Relaxed structures from a DFT study of Mg on Si's site next to interstitial O in Si3N4 (P63/m)

They can include metastable forms and reference structures, such as a clean host or a free molecule. Learned potentials proposed many of the starting structures, and made any amorphous part.

A periodic cell (MgN96OSi71, charge -1, net moment 1 μB), relaxed in r2SCAN:
169
Lattice="0 -13.173 0 11.4081 -6.5865 0 -3.8027 6.5865 11.6245" pbc="T T T"
N 8.617 -15.333 0.734
Si 5.389 -14.69 0.732
Si 10.028 -14.337 0.734
N 5.205 -12.965 0.725
N 1.369 -11.213 0.722
N 8.981 -11.206 0.748
Si -0.222 -10.515 0.726
Si 7.397 -10.482 0.741
N -0.014 -8.8 0.71
N 4.818 -8.757 0.699
N 7.608 -8.773 0.695
Si 1.567 -8.116 0.704
Si 9.203 -8.1 0.729
Si 6.232 -7.699 0.683
N 1.416 -6.39 0.721
N 9.037 -6.376 0.718
N 5.182 -4.525 0.689
Si 3.588 -3.893 0.719
N 1.036 -2.194 0.712
N 3.793 -2.177 0.73
Si 2.414 -1.151 0.72
N 6.286 -6.655 1.955
Si 3.949 -9.294 2.083
N 2.371 -8.609 2.148
Si 6.027 -5.027 2.137
N 10.384 -17.6 2.18
Si 7.821 -15.818 2.193
N 6.233 -15.118 2.184
N 2.38 -13.385 2.177
N 10.044 -13.399 2.178
Si 5.195 -12.024 2.18
Si 2.197 -11.667 2.176
Si 9.837 -11.683 2.184
N 3.799 -10.996 2.172
N 6.583 -11.001 2.188
N 10.089 -8.528 2.158
Si 1.401 -5.445 2.18
Si 8.955 -5.437 2.18
N 0.016 -4.406 2.177
N 2.799 -4.419 2.178
N 7.623 -4.341 2.186
Si 0.23 -2.688 2.168
N 8.622 -15.302 3.64
Si 5.391 -14.692 3.637
Si 10.043 -14.326 3.643
N 5.198 -12.967 3.634
N 8.995 -11.34 3.639
N 1.371 -11.21 3.627
Si -0.223 -10.514 3.631
Si 7.455 -10.539 3.635
N 7.781 -8.931 3.63
N -0.005 -8.8 3.637
N 4.568 -8.687 3.634
Si 1.584 -8.131 3.634
Si 9.234 -8.143 3.629
Mg 6.43 -7.582 3.633
O 4.239 -7.356 3.632
N 1.419 -6.402 3.634
N 8.981 -6.399 3.632
N 5.215 -4.588 3.635
Si 3.621 -3.929 3.634
N 1.038 -2.203 3.626
N 3.806 -2.202 3.631
Si 2.423 -1.171 3.624
Si 5.195 -12.025 5.089
Si 2.197 -11.667 5.078
N 3.799 -10.996 5.091
N 6.583 -11.001 5.082
N 2.372 -8.607 5.12
N -1.364 -6.813 5.109
Si 1.401 -5.444 5.087
Si 8.955 -5.436 5.084
Si -1.572 -5.097 5.093
Si 6.028 -5.026 5.134
N 0.015 -4.406 5.087
N 2.799 -4.42 5.09
N 7.623 -4.34 5.088
Si 0.229 -2.689 5.083
Si 7.822 -2.643 5.088
N -1.32 -1.943 5.099
N 6.233 -1.945 5.09
N 2.379 -0.212 5.069
N -1.024 2.161 5.082
Si 3.949 -9.295 5.186
N 6.285 -6.654 5.311
N 8.617 -15.33 6.549
N 5.206 -12.966 6.544
N 1.369 -11.209 6.53
N 8.98 -11.209 6.53
Si -0.221 -10.513 6.535
Si 7.395 -10.483 6.529
Si 9.201 -8.1 6.527
N 1.415 -6.389 6.547
N 9.038 -6.375 6.546
Si 3.589 -3.894 6.55
N 1.036 -2.197 6.537
N 3.794 -2.178 6.53
Si 5.39 -1.519 6.543
Si 2.414 -1.152 6.524
N -0.013 -8.798 6.568
N 4.818 -8.757 6.569
N 7.607 -8.773 6.565
Si 1.568 -8.114 6.565
Si -1.379 -7.75 6.557
Si 6.232 -7.698 6.582
N 5.184 -4.524 6.582
Si 5.184 -12.014 7.992
N 3.799 -10.974 7.994
N 6.586 -10.994 7.986
Si 4.012 -9.256 8.022
N 2.422 -8.558 8.011
N -1.408 -6.79 8.001
Si 1.382 -5.431 7.995
Si -1.598 -5.066 7.988
Si 6.004 -5.062 8.009
N -0.005 -4.397 7.987
N 2.779 -4.408 8
N 7.603 -4.391 8
Si 0.206 -2.681 7.977
Si 7.809 -2.675 7.992
N -1.374 -1.973 7.985
N 6.232 -1.958 7.995
N 2.382 -0.199 7.964
Si -2.425 1.155 7.991
Si 2.206 1.523 7.985
N -1.024 2.178 7.994
N 6.171 -6.786 8.064
Si 7.389 -10.494 9.441
Si -1.387 -7.74 9.449
N -2.433 -4.613 9.44
N 1.018 -2.185 9.421
N 3.798 -2.191 9.426
Si -2.217 -1.52 9.432
Si 5.391 -1.516 9.445
Si 2.413 -1.154 9.408
N -2.391 0.205 9.445
N 5.208 0.208 9.442
N 1.372 1.985 9.429
Si -0.214 2.679 9.442
N -2.785 4.409 9.443
N -0.005 -8.776 9.457
N 4.819 -8.77 9.473
N 7.6 -8.78 9.454
Si 1.587 -8.102 9.46
Si 6.216 -7.739 9.481
N 1.407 -6.377 9.45
N 5.175 -4.604 9.469
Si 3.59 -3.906 9.454
N 2.367 -0.201 10.826
Si 5.18 -12.019 10.897
N 3.798 -10.981 10.901
N 6.582 -10.999 10.891
Si 4.005 -9.266 10.918
N 2.428 -8.545 10.907
N -1.419 -6.786 10.896
N 6.198 -6.788 10.924
Si 1.383 -5.425 10.902
Si -1.596 -5.063 10.891
Si 6.008 -5.065 10.914
N -0.004 -4.387 10.892
N 2.783 -4.406 10.908
N 7.603 -4.394 10.901
Si 0.209 -2.669 10.872
Si 7.814 -2.678 10.893
N -1.382 -1.977 10.883
N 6.234 -1.967 10.893
Si -2.422 1.154 10.896
Si 2.2 1.522 10.888
N -1.025 2.181 10.893

A periodic cell (MgN96OSi71, charge -2), relaxed in r2SCAN:
169
Lattice="0 -13.173 0 11.4081 -6.5865 0 -3.8027 6.5865 11.6245" pbc="T T T"
N 8.614 -15.329 0.732
Si 5.398 -14.698 0.738
Si 10.023 -14.331 0.731
N 5.218 -12.973 0.723
N 1.357 -11.235 0.717
N 8.977 -11.206 0.743
Si -0.221 -10.51 0.726
Si 7.394 -10.479 0.74
N -0.031 -8.797 0.675
N 4.822 -8.777 0.696
N 7.606 -8.771 0.69
Si 1.553 -8.132 0.691
Si 9.197 -8.096 0.733
Si 6.221 -7.704 0.694
N 1.416 -6.395 0.722
N 9.048 -6.369 0.724
N 5.189 -4.525 0.692
Si 3.593 -3.897 0.721
N 1.029 -2.187 0.714
N 3.798 -2.18 0.731
Si 2.417 -1.154 0.723
N 6.253 -6.669 1.969
Si 3.936 -9.312 2.086
N 2.332 -8.719 2.073
Si 6.033 -5.041 2.143
N 10.396 -17.566 2.188
Si 7.841 -15.819 2.202
N 6.245 -15.124 2.19
N 2.386 -13.393 2.177
N 10.046 -13.393 2.175
Si 5.201 -12.033 2.181
Si 2.199 -11.67 2.176
Si 9.832 -11.68 2.184
N 3.807 -11.023 2.158
N 6.585 -11 2.188
N 10.069 -8.53 2.164
Si 1.39 -5.433 2.179
Si 8.981 -5.421 2.188
N 0.007 -4.392 2.167
N 2.796 -4.412 2.174
N 7.63 -4.345 2.186
Si 0.215 -2.677 2.17
N 8.669 -15.306 3.641
Si 5.397 -14.702 3.639
Si 10.131 -14.336 3.642
N 5.214 -12.977 3.635
N 8.994 -11.314 3.637
N 1.375 -11.237 3.628
Si 7.45 -10.513 3.634
Si -0.176 -10.446 3.631
N 7.728 -8.892 3.628
N 0.11 -8.752 3.636
N 4.462 -8.681 3.634
Si 9.194 -8.126 3.627
Si 1.856 -8.036 3.633
Mg 6.219 -7.651 3.632
O 3.703 -7.39 3.633
N 1.373 -6.357 3.633
N 9.02 -6.381 3.631
N 5.221 -4.583 3.634
Si 3.623 -3.938 3.634
N 1.03 -2.196 3.625
N 3.808 -2.207 3.633
Si 2.425 -1.174 3.625
Si 5.202 -12.034 5.089
Si 2.2 -11.671 5.08
N 3.807 -11.023 5.107
N 6.585 -11 5.08
N -1.362 -6.807 5.111
Si 1.39 -5.433 5.087
Si 8.981 -5.42 5.074
Si -1.576 -5.094 5.091
Si 6.034 -5.04 5.126
N 0.007 -4.392 5.095
N 2.797 -4.413 5.094
N 7.631 -4.343 5.087
Si 0.214 -2.678 5.08
Si 7.841 -2.645 5.079
N 6.245 -1.951 5.088
N -1.34 -1.944 5.089
N 2.386 -0.221 5.072
N -1.013 2.195 5.074
Si 3.936 -9.313 5.181
N 2.333 -8.718 5.193
N 6.251 -6.668 5.295
N 5.22 -12.975 6.546
N 1.358 -11.234 6.537
N 8.975 -11.21 6.532
Si -0.219 -10.509 6.535
Si 7.392 -10.479 6.529
Si 9.194 -8.095 6.519
N 1.416 -6.394 6.544
N 9.047 -6.367 6.537
Si 3.594 -3.897 6.547
N 1.03 -2.191 6.534
N 3.799 -2.182 6.534
Si 5.399 -1.526 6.541
Si 2.417 -1.157 6.524
N 8.613 -15.325 6.551
N -0.03 -8.796 6.6
N 4.822 -8.778 6.571
N 7.604 -8.77 6.566
Si 1.555 -8.131 6.575
Si -1.384 -7.744 6.556
Si 6.219 -7.702 6.57
N 5.191 -4.522 6.578
Si 5.183 -12.018 7.992
N 3.795 -10.982 8
N 6.584 -10.997 7.987
Si 4.008 -9.261 8.019
N 2.418 -8.562 8.025
N -1.413 -6.788 8.005
Si 1.382 -5.437 7.991
Si -1.6 -5.066 7.988
Si 6.005 -5.065 8.003
N -0.005 -4.399 7.986
N 2.78 -4.411 7.998
N 7.603 -4.393 7.999
Si 0.204 -2.682 7.974
Si 7.81 -2.678 7.991
N -1.377 -1.972 7.976
N 6.232 -1.964 7.999
N 2.387 -0.208 7.968
Si -2.423 1.155 7.987
Si 2.202 1.514 7.986
N -1.025 2.177 7.997
N 6.166 -6.788 8.057
Si 7.386 -10.494 9.44
N 7.597 -8.779 9.442
Si -1.386 -7.744 9.449
N -2.436 -4.614 9.44
N 1.015 -2.189 9.42
N 3.797 -2.195 9.427
Si -2.219 -1.521 9.422
Si 5.389 -1.52 9.447
Si 2.411 -1.159 9.413
N -2.394 0.204 9.441
N 5.209 0.205 9.444
N 1.369 1.977 9.432
Si -0.214 2.676 9.444
N -2.786 4.408 9.444
N -0.005 -8.78 9.466
N 4.818 -8.774 9.472
Si 1.588 -8.105 9.467
Si 6.212 -7.741 9.474
N 1.406 -6.379 9.451
N 5.175 -4.603 9.464
Si 3.589 -3.91 9.452
N 2.365 -0.205 10.831
Si 5.182 -12.02 10.9
N 3.798 -10.984 10.901
N 6.581 -11 10.888
Si 4.006 -9.269 10.919
N 2.429 -8.552 10.91
N -1.415 -6.792 10.895
N 6.19 -6.786 10.916
Si 1.38 -5.428 10.903
Si -1.601 -5.07 10.892
Si 6.007 -5.064 10.912
N -0.008 -4.393 10.888
N 2.782 -4.41 10.906
N 7.603 -4.396 10.899
Si 0.204 -2.672 10.873
Si 7.812 -2.679 10.895
N -1.387 -1.979 10.865
N 6.231 -1.968 10.896
Si -2.421 1.148 10.898
Si 2.2 1.517 10.892
N -1.025 2.178 10.896
